Relaxed crystal structures

RbCoF3 (Pm-3m), relaxed in r2SCAN+U:
{"group": "Pm-3m", "cell": {"a": 4.123}, "sites": [["Rb", "1b", 0.5, 0.5, 0.5], ["Co", "1a", 0, 0, 0], ["F", "3d", 0.5, 0, 0]]}

RbCoF4 (P4/mbm), relaxed in r2SCAN+U:
{"group": "P4/mbm", "cell": {"a": 5.372, "c": 6.245}, "sites": [["Rb", "2c", 0, 0.5, 0.5], ["Co", "2a", 0, 0, 0], ["F", "4g", 0.3114, 0.8114, 0], ["F", "4e", 0, 0, 0.2937]]}

CuCoF6 (P21/c), relaxed in r2SCAN+U:
{"group": "P2_1/c", "cell": {"a": 7.256, "b": 4.96, "c": 5.246, "beta": 89.24}, "sites": [["Co", "2a", 0, 0, 0], ["Cu", "2b", 0.5, 0, 0], ["F", "4e", 0.2527, 0.1101, 0.0251], ["F", "4e", -0.0539, 0.1949, 0.3137], ["F", "4e", 0.5564, 0.1977, 0.2955]]}

NiCoF6 (P21/c), relaxed in r2SCAN+U:
{"group": "P2_1/c", "cell": {"a": 7.135, "b": 4.989, "c": 5.205, "beta": 90.31}, "sites": [["Co", "2a", 0, 0, 0], ["Ni", "2b", 0.5, 0, 0], ["F", "4e", 0.2574, 0.1175, 0.0388], ["F", "4e", -0.0525, 0.1954, 0.3139], ["F", "4e", 0.5664, 0.1746, 0.2875]]}

RbCo2F7 (P2/c), relaxed in r2SCAN+U:
{"group": "P2/c", "cell": {"a": 9.873, "b": 5.247, "c": 5.326, "beta": 88.08}, "sites": [["Rb", "2f", 0.5, 0.7764, 0.25], ["Co", "4g", 0.1847, 0.2526, 0.26], ["F", "2e", 0, 0.1609, 0.25], ["F", "4g", 0.3671, 0.3113, 0.2682], ["F", "4g", 0.1513, 0.4459, 0.5651], ["F", "4g", 0.2215, 0.0549, 0.9547]]}

CsCo2F7 (P2/c), relaxed in r2SCAN+U:
{"group": "P2/c", "cell": {"a": 10.118, "b": 5.408, "c": 5.426, "beta": 89.07}, "sites": [["Cs", "2f", 0.5, 0.7673, 0.25], ["Co", "4g", 0.1833, 0.2515, 0.2537], ["F", "2e", 0, 0.1935, 0.25], ["F", "4g", 0.3628, 0.2881, 0.2563], ["F", "4g", 0.164, 0.4614, 0.5428], ["F", "4g", 0.2064, 0.0386, 0.9648]]}

RbCuCoF7 (Pc), relaxed in r2SCAN+U:
{"group": "Pc", "cell": {"a": 9.887, "b": 5.194, "c": 5.258, "beta": 88.26}, "sites": [["Rb", "2a", 0.5, 0.7757, 0.25], ["Co", "2a", 0.1826, 0.2525, 0.2538], ["Cu", "2a", 0.8145, 0.2505, 0.2372], ["F", "2a", -0.0009, 0.1637, 0.2389], ["F", "2a", 0.3652, 0.3115, 0.265], ["F", "2a", 0.6307, 0.3057, 0.2374], ["F", "2a", 0.1486, 0.4382, 0.5665], ["F", "2a", 0.8423, 0.4544, 0.9412], ["F", "2a", 0.2203, 0.062, 0.941], ["F", "2a", 0.7806, 0.0442, 0.5319]]}

CoScF6 (P21/c), relaxed in r2SCAN+U:
{"group": "P2_1/c", "cell": {"a": 7.572, "b": 5.211, "c": 5.47, "beta": 87.02}, "sites": [["Co", "2a", 0, 0, 0], ["Sc", "2b", 0.5, 0, 0], ["F", "4e", 0.2436, 0.1024, -0.0138], ["F", "4e", -0.0476, 0.2459, 0.2743], ["F", "4e", 0.555, 0.3222, 0.1808]]}

RbCoF4 (P4/mbm), relaxed in HSE06:
{"group": "P4/mbm", "cell": {"a": 5.409, "c": 6.324}, "sites": [["Rb", "2c", 0, 0.5, 0.5], ["Co", "2a", 0, 0, 0], ["F", "4g", 0.305, 0.805, 0], ["F", "4e", 0, 0, 0.2893]]}

CoScF6 (P-1), relaxed in r2SCAN+U:
{"group": "P-1", "cell": {"a": 5.157, "b": 5.185, "c": 5.453, "alpha": 62.21, "beta": 62, "gamma": 60.67}, "sites": [["Co", "1a", 0, 0, 0], ["Sc", "1h", 0.5, 0.5, 0.5], ["F", "2i", 0.134, 0.3469, 0.7591], ["F", "2i", 0.2384, 0.8602, 0.2469], ["F", "2i", 0.3534, 0.7571, 0.7543]]}

CoScF6 (C2), relaxed in r2SCAN+U:
{"group": "C2", "cell": {"a": 8.988, "b": 5.223, "c": 9.642, "beta": 108.45}, "sites": [["Co", "4c", 0.1291, 0, 0.3823], ["Sc", "4c", 0.1214, 0.5024, 0.868], ["F", "2a", 0, 0.3854, 0], ["F", "2b", 0, 0.9052, 0.5], ["F", "4c", 0.0392, 0.1895, 0.737], ["F", "4c", 0.0598, 0.705, 0.2582], ["F", "4c", 0.1955, 0.801, 0.0025], ["F", "4c", 0.2036, 0.3121, 0.501], ["F", "4c", 0.2487, 0.606, 0.7404]]}
